Relaxed point defects in BiLaIn2S6 (Pmn21)

Each is one defect in a periodic cell, named by the atoms that it adds and removes. Nearby atoms may have rearranged, and its site needn't be the most stable one. Unless it was free, the lattice is the bulk crystal's, which may come from another functional.

One interstitial Bi atom (Bi7In12La6S36, charge +3), loosely relaxed in r2SCAN+rVV10:
61
Lattice="-4.0458 8.5708 0 -8.0916 -8.5708 0 -4.0458 0 13.7628" pbc="T T T"
S -6.053 5.491 0.303
S -6.186 -3.077 0.394
S -9.991 -3.048 0.412
In -2.201 1.172 0.86
In -10.007 1.397 0.861
In -5.995 1.654 0.99
S -8.16 -5.985 1.273
S -3.914 3.013 1.386
S -8.12 3.05 1.382
Bi -8.047 -1.57 1.603
Bi -4.032 -2.215 1.801
Bi -4.036 6.423 1.792
S -6.043 0.014 2.905
S -2.052 -0.165 2.999
S -10.113 -0.015 2.955
Bi -8.126 -4.235 3.143
S -10.061 -5.387 4.35
S -6.057 3.136 4.263
S -10.195 3.208 4.327
La -8.045 1.145 4.829
La -4.093 1.092 4.838
La -12.137 0.93 4.94
S -12.103 -2.148 5.305
S -4.084 -2.123 5.29
S -8.097 -2.205 5.356
In -6.087 4.981 5.816
In -10.189 -3.625 6.117
In -5.992 -3.6 6.087
S -6.088 0.254 6.839
S -10.143 -8.343 6.88
S -10.071 0.226 6.875
S -3.975 3.038 7.104
S -8.17 3.054 7.106
S -8.097 -5.57 7.151
In -12.18 -1.473 7.927
In -4.023 -1.452 7.895
In -8.094 -1.433 7.95
S -6.085 5.542 8.287
S -10.117 -2.921 8.498
S -6.074 -2.917 8.474
Bi -10.109 -6.484 8.712
Bi -10.133 2.09 8.698
Bi -6.073 2.098 8.657
S -12.154 0.146 9.84
S -4.073 0.17 9.816
S -8.069 0.195 9.856
S -12.187 -3.097 11.123
S -8.061 5.423 11.13
S -8.09 -3.155 11.158
La -10.11 -1.235 11.625
La -14.194 -1.19 11.658
La -6.062 -1.234 11.668
S -10.167 -6.384 12.111
S -6.04 2.095 12.096
S -10.041 2.144 12.152
In -12.185 -4.937 12.646
In -12.106 3.551 12.654
In -8.015 3.589 12.666
S -12.115 0.005 13.435
S -8.16 -0.344 13.734
S -8.087 8.245 13.712

One interstitial Bi atom (Bi7In12La6S36, charge +2, atomic moments summing to 0.7 μB), loosely relaxed in r2SCAN+rVV10:
61
Lattice="-4.0458 8.5708 0 -8.0916 -8.5708 0 -4.0458 0 13.7628" pbc="T T T"
S -10.029 -3.013 0.326
S -6.161 -3.032 0.31
S -6.06 5.504 0.292
In -2.174 1.222 0.887
In -10.002 1.382 0.865
In -6.019 1.581 0.965
S -8.135 -5.896 1.246
S -8.106 3.042 1.351
S -3.957 3.006 1.369
Bi -8.072 -1.73 1.659
Bi -4.052 -2.203 1.772
Bi -4.034 6.424 1.774
S -6.052 -0.028 2.918
S -2.02 -0.146 2.997
S -10.131 -0.027 2.954
Bi -8.097 -4.364 3.292
S -6.07 3.103 4.285
S -10.324 -5.367 4.362
S -9.903 3.211 4.352
La -4.076 1.072 4.849
La -12.141 1.046 4.9
La -8.056 1.091 4.861
S -12.131 -2.11 5.297
S -4.067 -2.106 5.311
S -8.088 -2.213 5.394
In -6.078 4.978 5.809
In -10.23 -3.607 6.092
In -5.962 -3.609 6.095
S -10.114 -8.319 6.88
S -10.115 0.226 6.863
S -6.074 0.253 6.883
S -8.089 -5.523 7.128
S -8.131 3.03 7.154
S -4.019 3.029 7.151
In -12.186 -1.448 7.898
In -4.013 -1.441 7.905
In -8.091 -1.46 7.955
S -6.079 5.552 8.281
S -10.136 -2.928 8.475
S -6.054 -2.927 8.48
Bi -10.112 -6.472 8.711
Bi -10.125 2.072 8.688
Bi -6.076 2.133 8.694
S -12.157 0.158 9.821
S -4.047 0.169 9.827
S -8.086 0.172 9.853
S -12.18 -3.083 11.108
S -8.059 5.426 11.136
S -8.098 -3.148 11.157
La -10.113 -1.198 11.626
La -14.187 -1.164 11.658
La -6.064 -1.235 11.666
S -10.162 -6.4 12.088
S -10.053 2.131 12.108
S -6.048 2.092 12.1
In -12.174 -4.932 12.619
In -12.11 3.535 12.629
In -8.035 3.579 12.662
S -12.118 -0.03 13.48
S -8.135 -0.32 13.726
S -8.098 8.264 13.714

One interstitial In atom (Bi6In13La6S36, charge +3), relaxed in r2SCAN+rVV10:
61
Lattice="-4.0458 8.5708 0 -8.0916 -8.5708 0 -4.0458 0 13.7628" pbc="T T T"
S -4.049 -0.217 0.011
S -4.05 8.397 0.017
S -10.097 -2.965 0.258
S -6.101 -2.986 0.283
S -6.053 5.554 0.295
In -2.116 1.355 0.945
In -10.055 1.488 0.935
In -6.015 1.629 1.005
S -8.129 -5.61 1.27
S -8.104 3.091 1.377
S -3.962 3.077 1.372
Bi -8.09 -1.789 1.597
Bi -4.04 -2.136 1.778
Bi -4.039 6.469 1.77
S -10.101 -0.036 2.946
S -6.082 -0.042 2.907
S -2.015 -0.107 3.012
In -8.115 -4.396 3.414
S -10.121 3.138 4.315
S -6.034 3.09 4.269
S -10.117 -5.473 4.353
La -8.053 1.131 4.791
La -4.077 1.03 4.851
S -8.109 -2.436 5.005
La -12.117 0.856 4.969
S -12.136 -2.173 5.323
S -4.081 -2.139 5.299
In -6.111 4.937 5.816
In -10.225 -3.671 6.038
In -5.983 -3.654 6.033
S -6.158 0.177 6.839
S -10.137 -8.402 6.898
S -9.986 0.119 6.868
S -8.065 -5.646 7.129
S -8.153 3.03 7.11
S -4.006 2.974 7.127
In -4.036 -1.502 7.913
In -12.184 -1.571 7.962
In -8.103 -1.408 8.106
S -6.104 5.476 8.291
S -10.069 -3.009 8.409
S -6.129 -2.964 8.4
Bi -6.083 2.086 8.646
Bi -10.105 -6.527 8.7
Bi -10.114 2.03 8.674
S -12.13 0.119 9.81
S -4.082 0.153 9.802
S -8.063 0.231 9.952
S -12.143 -3.008 11.11
S -8.097 5.485 11.134
S -8.088 -3.066 11.175
La -14.202 -1.126 11.677
La -10.092 -1.116 11.717
La -6.058 -1.15 11.739
S -10.135 -6.387 12.115
S -6.042 2.146 12.095
S -10.081 2.163 12.134
In -12.157 -4.927 12.519
In -12.107 3.611 12.652
In -8.048 3.622 12.651
S -12.145 -0.025 13.576

One interstitial In atom (Bi6In13La6S36, charge +1), loosely relaxed in r2SCAN+rVV10:
61
Lattice="-4.0458 8.5708 0 -8.0916 -8.5708 0 -4.0458 0 13.7628" pbc="T T T"
S -6.159 -3.04 0.246
S -10.026 -3.049 0.262
S -6.065 5.438 0.258
In -10.024 1.288 0.811
In -2.12 1.203 0.861
In -6.057 1.482 0.891
S -8.104 -5.939 1.257
S -3.978 2.922 1.345
S -8.131 2.968 1.31
Bi -4.067 -2.247 1.722
Bi -8.08 -1.83 1.691
Bi -4.022 6.345 1.726
S -10.132 -0.11 2.934
S -6.045 -0.074 2.898
S -2.026 -0.211 2.954
In -8.069 -4.276 3.166
S -6.087 3.08 4.223
S -10.048 -5.45 4.306
S -10.159 3.098 4.32
La -8.078 1.06 4.809
La -4.046 1.096 4.753
La -12.143 0.94 4.872
S -12.122 -2.196 5.241
S -4.068 -2.18 5.227
S -8.085 -2.203 5.425
In -6.085 4.92 5.784
In -10.18 -3.666 6.002
In -5.99 -3.659 5.986
S -10.15 -8.377 6.824
S -10.116 0.171 6.829
S -6.026 0.205 6.785
S -8.101 -5.599 7.145
S -8.127 2.968 7.088
S -4.011 2.999 7.08
In -12.176 -1.509 7.839
In -4.03 -1.48 7.822
In -8.09 -1.588 7.948
S -6.089 5.519 8.241
S -10.164 -3.026 8.414
S -6.018 -3.028 8.401
Bi -10.127 2.028 8.645
Bi -6.062 2.039 8.614
Bi -10.125 -6.524 8.674
S -12.157 0.105 9.751
S -8.057 0.091 9.789
S -4.072 0.101 9.776
S -8.099 -3.197 11.125
S -12.177 -3.141 11.089
S -8.053 5.374 11.103
La -6.059 -1.293 11.639
La -14.171 -1.2 11.61
La -10.127 -1.228 11.604
S -10.197 -6.428 12.009
S -10.038 2.104 12.047
S -6.037 2.049 12.059
In -12.135 3.461 12.583
In -8.02 3.53 12.638
In -12.175 -4.968 12.651
S -12.134 -0.051 13.366
S -8.109 -0.353 13.688
S -8.095 8.187 13.666

One interstitial In atom (Bi6In13La6S36, charge +2, atomic moments summing to 0.7 μB), relaxed in r2SCAN+rVV10:
61
Lattice="-4.0458 8.5708 0 -8.0916 -8.5708 0 -4.0458 0 13.7628" pbc="T T T"
S -10.057 -3.051 0.24
S -6.135 -3.058 0.234
S -6.06 5.46 0.248
In -10.043 1.348 0.845
In -2.122 1.236 0.869
In -6.037 1.51 0.921
S -8.12 -5.836 1.255
S -8.117 2.984 1.326
S -3.974 2.954 1.339
Bi -8.086 -1.851 1.614
Bi -4.055 -2.231 1.722
Bi -4.034 6.367 1.725
S -10.109 -0.113 2.913
S -6.068 -0.094 2.884
S -2.024 -0.195 2.954
In -8.091 -4.309 3.276
S -6.065 3.07 4.225
S -10.073 -5.452 4.297
S -10.148 3.121 4.287
La -8.068 1.076 4.773
La -4.059 1.056 4.765
La -12.134 0.9 4.877
S -4.068 -2.179 5.243
S -8.09 -2.31 5.276
S -12.12 -2.201 5.258
In -6.086 4.913 5.785
In -10.208 -3.698 6.029
In -5.969 -3.684 6.011
S -10.139 -8.395 6.83
S -10.07 0.15 6.822
S -6.081 0.188 6.783
S -8.085 -5.634 7.118
S -8.141 2.98 7.078
S -4.004 2.971 7.08
In -4.026 -1.505 7.84
In -12.175 -1.538 7.867
In -8.088 -1.518 7.895
S -6.087 5.492 8.251
S -10.116 -3.009 8.411
S -6.064 -2.998 8.396
Bi -10.118 2.016 8.647
Bi -6.076 2.032 8.621
Bi -10.112 -6.538 8.665
S -12.146 0.092 9.767
S -8.058 0.114 9.799
S -4.076 0.108 9.765
S -8.088 -3.185 11.121
S -12.165 -3.132 11.084
S -8.074 5.385 11.1
La -6.064 -1.262 11.645
La -14.185 -1.21 11.611
La -10.105 -1.232 11.604
S -10.164 -6.453 12.043
S -10.067 2.086 12.068
S -6.046 2.055 12.054
In -12.17 -4.991 12.593
In -12.127 3.497 12.6
In -8.044 3.529 12.624
S -12.133 -0.091 13.457
S -8.111 -0.331 13.699
S -8.093 8.243 13.693

S in place of one La atom (Bi6In12La5S37, charge +1), loosely relaxed in r2SCAN+rVV10:
60
Lattice="-4.0458 8.5708 0 -8.0916 -8.5708 0 -4.0458 0 13.7628" pbc="T T T"
S -6.056 -3.084 0.212
S -10.144 -3.064 0.296
S -6.056 5.5 0.298
In -10.121 1.399 0.924
In -2.004 1.43 0.923
In -6.067 1.458 0.971
S -8.074 -5.619 1.343
S -8.132 2.927 1.48
S -4.011 2.941 1.485
Bi -8.127 -2.076 1.73
Bi -4.01 -2.043 1.729
Bi -4.046 6.582 1.824
S -2.091 -0.181 2.849
S -10.048 -0.203 2.855
S -6.079 -0.137 2.94
S -9.761 -5.462 4.291
S -6.399 -5.437 4.307
S -6.095 3.014 4.28
La -8.147 1.043 4.746
La -4.009 1.046 4.729
S -12.132 -2.244 5.122
S -8.081 -6.326 5.187
S -4.024 -2.188 5.156
S -8.126 -2.115 5.201
In -6.064 -3.439 5.85
In -6.027 4.898 5.768
In -10.167 -3.529 5.89
S -10.094 -8.359 6.787
S -6.062 0.241 6.798
S -10.149 0.253 6.816
S -8.1 -5.427 7.037
S -8.159 3.001 7.096
S -3.974 2.979 7.072
In -12.154 -1.371 7.687
In -3.981 -1.458 7.787
In -8.136 -1.382 7.809
S -6.041 5.557 8.203
S -10.121 -2.934 8.306
S -6.088 -2.915 8.284
Bi -6.069 2.198 8.526
Bi -10.248 -6.714 8.776
Bi -9.976 1.906 8.776
S -12.156 0.085 9.776
S -4.006 0.127 9.783
S -8.12 0.186 9.808
S -12.178 -3.199 11.074
S -8.058 -3.155 11.09
S -8.085 5.415 11.117
La -10.135 -1.282 11.66
La -14.144 -1.239 11.714
La -6.059 -1.249 11.764
S -10.08 -6.446 12.089
S -6.081 2.116 12.111
S -10.128 2.194 12.181
In -12.114 -4.995 12.679
In -8.067 3.623 12.762
In -12.173 3.667 12.776
S -8.142 -0.24 13.649
S -12.099 -0.263 13.66
S -8.083 8.323 13.677

S in place of one La atom (Bi6In12La5S37, charge -1), loosely relaxed in r2SCAN+rVV10:
60
Lattice="-4.0458 8.5708 0 -8.0916 -8.5708 0 -4.0458 0 13.7628" pbc="T T T"
S -6.052 -3.107 0.171
S -10.147 -3.067 0.293
S -6.065 5.492 0.289
In -10.126 1.361 0.923
In -6.074 1.399 0.942
In -2.011 1.372 0.908
S -8.089 -5.659 1.329
S -8.123 2.875 1.483
S -4.021 2.895 1.457
Bi -8.124 -2.117 1.74
Bi -4.021 -2.051 1.743
Bi -4.047 6.547 1.823
S -10.014 -0.263 2.83
S -2.126 -0.234 2.837
S -6.071 -0.143 2.942
S -9.751 -5.406 4.215
S -6.402 -5.38 4.214
S -6.091 3.049 4.275
La -3.971 1.114 4.724
S -8.066 -6.479 4.75
La -8.184 1.097 4.75
S -12.053 -2.306 5.133
S -4.069 -2.206 5.191
S -8.123 -2.152 5.326
In -6.033 4.947 5.771
In -10.116 -3.703 6.03
In -6.092 -3.61 5.986
S -6.059 0.301 6.723
S -10.086 -8.292 6.766
S -10.161 0.33 6.784
S -8.163 3.042 7.086
S -3.958 3.008 7.082
In -12.152 -1.289 7.61
S -8.113 -5.158 7.685
In -8.141 -1.357 7.831
In -3.951 -1.381 7.779
S -6.021 5.62 8.198
S -10.205 -2.78 8.387
S -6.014 -2.787 8.353
Bi -6.072 2.099 8.574
Bi -10.1 -6.568 8.724
Bi -10.137 2.062 8.691
S -12.173 0.111 9.782
S -4.072 0.117 9.817
S -8.033 0.162 9.831
S -12.207 -3.221 11.077
S -8.059 -3.208 11.086
S -8.067 5.368 11.127
La -10.121 -1.303 11.563
La -6.072 -1.254 11.634
La -14.163 -1.229 11.659
S -10.074 -6.476 12.128
S -6.081 2.103 12.122
S -10.143 2.157 12.187
In -12.109 -5.009 12.684
In -8.089 3.58 12.756
In -12.168 3.659 12.809
S -12.081 -0.325 13.636
S -8.145 -0.289 13.615
S -8.102 8.277 13.655

S in place of one La atom (Bi6In12La5S37, charge -3), relaxed in r2SCAN+rVV10:
60
Lattice="-4.0458 8.5708 0 -8.0916 -8.5708 0 -4.0458 0 13.7628" pbc="T T T"
S -6.099 -3.246 0.092
S -10.103 -3.136 0.29
S -6.052 5.381 0.294
In -6.054 1.234 0.863
In -1.972 1.293 0.921
In -10.12 1.363 0.982
S -8.101 -5.737 1.427
S -4.028 2.755 1.423
S -8.037 2.776 1.47
Bi -4.045 -2.19 1.788
Bi -8.107 -2.11 1.787
Bi -4.038 6.412 1.817
S -2.205 -0.456 2.707
S -9.984 -0.291 2.829
S -6.038 -0.18 2.932
S -10.212 -4.908 4.064
S -9.984 3.398 4.18
S -5.969 3.172 4.299
S -9.165 -6.613 4.368
La -3.739 1.28 4.716
La -8.164 1.366 4.733
S -12.074 -2.096 5.245
S -3.951 -2.008 5.206
S -8.114 -2.019 5.289
In -6.02 -3.406 5.742
In -6.01 5.068 5.789
In -10.085 -3.544 6.097
S -10.1 0.405 6.809
S -6.005 0.386 6.784
S -10.213 -8.327 6.996
S -8.072 3.12 7.205
S -3.899 3.11 7.172
S -8.206 -5.308 7.439
In -12.161 -1.22 7.696
In -8.066 -1.194 7.77
In -3.975 -1.377 7.872
S -6.048 -2.832 8.214
S -6.008 5.62 8.262
S -10.122 -2.652 8.451
Bi -10.145 2.175 8.65
Bi -6.035 2.179 8.634
Bi -10.095 -6.463 8.79
S -12.149 0.118 9.865
S -8.014 0.171 9.875
S -4.092 0.041 9.96
S -12.236 -3.355 11.024
S -8.003 -3.347 11.04
S -8.076 5.285 11.132
La -10.108 -1.454 11.482
La -14.156 -1.304 11.654
La -6.077 -1.314 11.662
S -10.127 2.082 12.139
S -10.088 -6.563 12.206
S -6.033 2.034 12.179
In -8.076 3.468 12.734
In -12.064 -4.979 12.809
In -12.158 3.57 12.814
S -8.193 -0.467 13.58
S -12.046 -0.43 13.585
S -8.081 8.169 13.681

S in place of one La atom (Bi6In12La5S37, charge -5), loosely relaxed in r2SCAN+rVV10:
60
Lattice="-4.0458 8.5708 0 -8.0916 -8.5708 0 -4.0458 0 13.7628" pbc="T T T"
S -6.021 -3.206 0.137
S -10.059 -3.169 0.328
S -6.041 5.424 0.402
In -6.054 1.237 0.825
In -10.059 1.315 0.96
In -1.926 1.397 0.993
S -4.06 2.803 1.327
S -8.002 2.768 1.426
S -7.993 -5.753 1.546
Bi -8.05 -2.089 1.915
Bi -4.019 -2.074 1.875
Bi -3.927 6.333 1.903
S -9.925 -0.317 2.825
S -2.132 -0.309 2.776
S -6.063 -0.19 2.904
S -10.377 -4.844 3.816
S -9.629 3.465 4.138
S -5.971 2.983 4.302
La -3.503 1.424 4.833
La -8.162 1.16 4.942
S -8.392 -6.893 4.96
S -8.162 -2.12 4.995
S -12.263 -2.221 5.158
S -3.977 -1.99 5.155
In -6.099 -3.389 5.678
In -6.172 4.936 5.687
In -10.173 -3.61 5.884
S -11.036 0.669 6.046
S -5.755 0.475 6.727
S -2.232 0.23 7.098
S -8.137 3.007 7.272
S -3.811 3.21 7.25
In -12.335 -1.299 7.573
In -8.244 -0.859 7.615
S -8.216 -5.143 7.813
In -4.089 -1.402 7.884
S -6.234 -2.703 8.089
S -10.189 -2.51 8.228
S -6.133 5.534 8.177
Bi -10.263 1.78 8.36
Bi -6.099 2.071 8.7
Bi -10.144 -6.47 8.892
S -12.209 -0.018 9.847
S -4.079 -0.03 10.044
S -7.857 0.176 10.034
S -12.173 -3.36 11.056
S -7.981 -3.262 11.069
S -8.075 5.279 11.149
La -10.079 -1.382 11.504
La -14.127 -1.339 11.714
La -6.041 -1.289 11.785
S -10.149 2.074 12.076
S -10.07 -6.512 12.22
S -5.927 2.06 12.252
In -8.061 3.395 12.65
In -12.13 3.632 12.822
In -11.994 -4.9 12.936
S -12.031 -0.44 13.591
S -8.183 -0.423 13.605
S -8.016 8.151 13.745

S in place of one La atom (Bi6In12La5S37, charge -2, atomic moments summing to 0.7 μB), loosely relaxed in r2SCAN+rVV10:
60
Lattice="-4.0458 8.5708 0 -8.0916 -8.5708 0 -4.0458 0 13.7628" pbc="T T T"
S -6.054 -3.157 0.155
S -10.108 -3.067 0.321
S -6.056 5.48 0.307
In -6.05 1.331 0.892
In -2.005 1.373 0.901
In -10.102 1.429 1.004
S -8.101 -5.675 1.43
S -8.027 2.874 1.441
S -4.037 2.884 1.358
Bi -8.101 -2.059 1.799
Bi -4.048 -2.096 1.78
Bi -4.034 6.501 1.811
S -2.157 -0.291 2.765
S -9.983 -0.249 2.833
S -6.036 -0.128 2.948
S -10.218 -5.054 4.016
S -9.993 3.312 4.196
S -5.967 3.104 4.311
S -9.078 -6.64 4.584
La -3.798 1.189 4.797
La -8.17 1.301 4.751
S -8.143 -2.097 5.242
S -3.95 -2.054 5.191
S -12.047 -2.179 5.268
In -6.021 -3.441 5.687
In -6.02 5.013 5.776
In -10.076 -3.62 6.08
S -10.104 0.303 6.815
S -6.01 0.31 6.802
S -2.144 0.125 7.012
S -8.264 -5.538 7.108
S -8.078 3.061 7.214
S -3.896 3.057 7.166
In -12.153 -1.348 7.746
In -8.084 -1.27 7.764
In -3.993 -1.48 7.905
S -6.094 -2.929 8.174
S -6.013 5.512 8.257
S -10.088 -2.773 8.457
Bi -10.135 2.102 8.615
Bi -10.098 -6.541 8.736
Bi -6.044 2.121 8.651
S -12.142 0.083 9.845
S -8.047 0.2 9.83
S -4.093 0.039 9.939
S -12.215 -3.271 11.086
S -7.996 -3.262 11.052
S -8.079 5.376 11.127
La -10.106 -1.369 11.533
La -14.143 -1.24 11.703
La -6.074 -1.246 11.698
S -10.135 2.121 12.106
S -6.031 2.095 12.144
S -10.082 -6.499 12.207
In -8.098 3.526 12.677
In -12.074 -4.963 12.798
In -12.139 3.624 12.789
S -8.167 -0.351 13.603
S -12.033 -0.339 13.627
S -8.081 8.256 13.684

S in place of one Bi atom (Bi5In12La6S37, charge +1), relaxed in r2SCAN+rVV10:
60
Lattice="-4.0458 8.5708 0 -8.0916 -8.5708 0 -4.0458 0 13.7628" pbc="T T T"
S -9.808 -2.886 0.344
S -6.387 -2.931 0.359
S -6.083 5.545 0.435
In -2 1.383 0.872
S -8.099 -1.956 1.088
In -10.216 1.541 1.057
In -5.97 1.7 1.141
S -8.184 -5.574 1.342
S -3.867 3.121 1.329
S -8.164 3.067 1.389
Bi -4.041 -1.953 1.903
Bi -4.049 6.598 1.931
S -2.025 -0.191 2.893
S -10.195 -0.06 2.95
S -5.989 0.006 2.934
S -10.118 -5.47 4.269
S -10.104 3.099 4.28
S -6.069 3.107 4.256
La -8.093 1.106 4.809
La -12.128 1.189 4.856
La -4.043 1.178 4.877
S -12.151 -2.122 5.19
S -8.085 -2.089 5.247
S -4.046 -2.114 5.188
In -10.11 -3.559 5.74
In -6.071 -3.572 5.757
In -6.085 4.984 5.767
S -6.045 0.195 6.847
S -10.11 -8.35 6.872
S -10.135 0.211 6.856
S -8.077 2.982 7.119
S -8.096 -5.527 7.182
S -4.059 3.033 7.182
In -8.081 -1.542 7.83
In -4.054 -1.47 7.85
In -12.146 -1.481 7.851
S -10.141 -3.035 8.231
S -6.085 5.558 8.229
S -6.036 -3.052 8.251
Bi -10.127 -6.456 8.649
Bi -6.078 2.049 8.649
Bi -10.104 2.105 8.611
S -8.069 0.018 9.812
S -12.134 0.09 9.833
S -4.072 0.06 9.849
S -12.139 -3.152 11.103
S -8.143 -3.185 11.214
S -8.049 5.397 11.205
La -14.167 -1.158 11.601
La -10.11 -1.177 11.607
La -6.075 -1.255 11.751
S -6.052 2.057 12.043
S -10.086 -6.522 12.179
S -10.124 2.023 12.229
In -12.137 -5.036 12.618
In -8.084 3.472 12.611
In -12.1 3.513 12.691
S -12.121 -0.239 13.697
S -8.12 -0.241 13.72
S -8.062 8.276 13.712

S in place of one In atom (Bi6In11La6S37, charge +3), loosely relaxed in r2SCAN+rVV10:
60
Lattice="-4.0458 8.5708 0 -8.0916 -8.5708 0 -4.0458 0 13.7628" pbc="T T T"
S -6.094 5.581 0.232
S -6.133 -3.084 0.273
S -10.099 -3.042 0.252
In -5.932 1.189 0.798
In -2.095 1.515 0.941
In -10.186 1.453 0.985
S -4.19 2.928 1.406
S -8.159 -5.616 1.45
Bi -4.099 -2.148 1.74
Bi -4.093 6.609 1.732
Bi -8.076 -2.031 1.813
S -8.741 3.083 2.477
S -2.043 -0.139 2.822
S -10.146 -0.184 2.92
S -6.064 -0.116 2.91
S -10.097 3.144 4.063
S -10.064 -5.489 4.265
S -5.988 3.147 4.321
La -12.138 1.025 4.763
La -8.029 1.158 4.76
La -4.024 1.199 4.823
S -8.014 -2.115 5.148
S -12.1 -2.108 5.202
S -4.071 -2.119 5.198
In -10.044 -3.552 5.706
In -6.065 5.056 5.767
In -6.052 -3.568 5.901
S -10.052 -8.31 6.824
S -10.051 0.215 6.819
S -7.838 -5.493 6.883
S -6.055 0.281 6.887
S -8.111 3.062 7.084
S -4.037 3.052 7.196
In -12.064 -1.516 7.846
In -8.07 -1.393 7.792
In -4.023 -1.379 7.828
S -10.022 -3.037 8.204
S -6.075 5.618 8.239
S -6.039 -2.872 8.367
Bi -10.146 -6.481 8.637
Bi -10.108 2.129 8.574
Bi -6.079 2.204 8.637
S -12.084 0.026 9.829
S -3.897 0.24 9.834
S -8.12 -0.023 9.921
S -8.068 -3.644 11.044
S -12.125 -3.357 10.986
S -8.119 5.394 11.041
La -10.144 -1.429 11.576
La -14.1 -1.327 11.575
La -6.026 -1.178 11.631
S -9.772 -6.197 12.239
S -6.149 2.146 12.184
S -10.457 2.384 12.208
S -12.152 3.625 12.601
In -8.066 3.799 12.83
In -12.311 -4.819 12.868
S -8.162 -0.333 13.569
S -7.983 8.38 13.565
S -12.13 -0.167 13.744

S in place of one In atom (Bi6In11La6S37, charge +1), loosely relaxed in r2SCAN+rVV10:
60
Lattice="-4.0458 8.5708 0 -8.0916 -8.5708 0 -4.0458 0 13.7628" pbc="T T T"
S -10.108 -3.101 0.246
S -6.051 5.58 0.236
S -6.086 -3.15 0.305
In -2.05 1.462 0.928
In -6.166 1.424 0.961
In -10.01 1.491 0.994
S -8.072 -5.669 1.433
S -4.113 2.898 1.418
Bi -4.064 -2.111 1.72
Bi -4.033 6.616 1.725
Bi -8.038 -2.058 1.793
S -8.062 2.759 1.853
S -10.141 -0.155 2.918
S -6.049 -0.199 2.915
S -2.016 -0.13 2.855
S -10.123 -5.453 4.278
S -10.216 3.198 4.293
S -5.948 3.189 4.308
La -8.085 1.335 4.644
La -12.14 1.174 4.814
La -4.035 1.157 4.824
S -12.146 -2.076 5.225
S -8.097 -2.078 5.181
S -4.045 -2.082 5.228
In -10.107 -3.531 5.739
In -6.086 -3.511 5.81
In -6.079 5.045 5.829
S -10.079 0.274 6.825
S -6.095 0.28 6.849
S -10.111 -8.301 6.872
S -8.091 3.072 7.125
S -8.086 -5.532 7.17
S -4.047 3.042 7.176
In -12.117 -1.43 7.828
In -8.11 -1.364 7.77
In -4.063 -1.397 7.85
S -10.095 -2.971 8.225
S -6.097 -2.919 8.27
S -6.08 5.637 8.291
Bi -10.117 2.128 8.624
Bi -6.075 2.161 8.632
Bi -10.111 -6.422 8.669
S -12.106 0.041 9.864
S -8.148 -0.022 9.924
S -4.024 0.122 9.884
S -8.072 -3.608 10.979
S -12.114 -3.371 11.006
S -8.171 5.33 11.046
La -14.145 -1.383 11.556
La -10.15 -1.412 11.634
La -6.049 -1.172 11.673
S -10.463 2.371 12.141
S -9.749 -6.22 12.163
S -6.1 2.135 12.182
S -12.114 3.63 12.523
In -12.191 -4.889 12.849
In -8.032 3.77 12.859
S -12.134 -0.309 13.642
S -8.203 -0.284 13.597
S -7.969 8.367 13.56

S in place of one In atom (Bi6In11La6S37, charge +2, atomic moments summing to 0.7 μB), loosely relaxed in r2SCAN+rVV10:
60
Lattice="-4.0458 8.5708 0 -8.0916 -8.5708 0 -4.0458 0 13.7628" pbc="T T T"
S -8.209 0.01 0.015
S -10.054 -2.996 0.256
S -6.184 -2.898 0.295
S -6.144 5.391 0.296
In -5.774 1.315 0.805
In -1.986 1.407 0.888
In -10.217 1.424 1.02
S -3.956 2.99 1.324
S -8.134 -5.616 1.411
Bi -4.132 6.437 1.729
Bi -4.064 -2.185 1.785
Bi -8.142 -1.914 1.799
S -8.794 3.117 2.517
S -2.012 -0.17 2.872
S -6.057 -0.004 2.878
S -10.204 -0.171 2.99
S -10.164 3.159 4.086
S -10.048 -5.49 4.261
S -5.973 3.176 4.268
La -8.037 1.193 4.749
La -12.169 0.991 4.796
La -4.018 1.199 4.79
S -12.119 -2.114 5.235
S -7.997 -2.127 5.161
S -4.047 -2.13 5.239
In -10.059 -3.549 5.686
In -6.053 5.001 5.819
In -6.016 -3.573 5.907
S -10.091 -8.33 6.826
S -10.042 0.209 6.817
S -6.055 0.247 6.826
S -7.889 -5.539 6.96
S -8.11 3.059 7.076
S -4.045 3.035 7.171
In -8.074 -1.434 7.77
In -12.083 -1.531 7.871
In -4.019 -1.41 7.854
S -10.046 -3.062 8.17
S -6.069 5.594 8.277
S -6.048 -2.917 8.376
Bi -10.069 -6.425 8.57
Bi -10.078 2.092 8.607
Bi -6.044 2.09 8.645
S -12.121 0.108 9.789
S -3.987 0.188 9.832
S -8.047 -0.032 9.866
S -8.275 -3.482 11.061
S -12.064 -3.088 11.079
S -8.053 5.358 11.116
La -6.036 -1.34 11.637
La -14.14 -1.245 11.614
La -10.132 -1.061 11.686
S -10.032 -6.095 12.101
S -5.966 2.117 12.064
S -10.071 2.005 12.165
S -8.497 -4.812 12.547
In -8.061 3.445 12.585
In -12.3 -4.741 12.826
S -8.082 8.292 13.637
S -7.989 -0.361 13.667
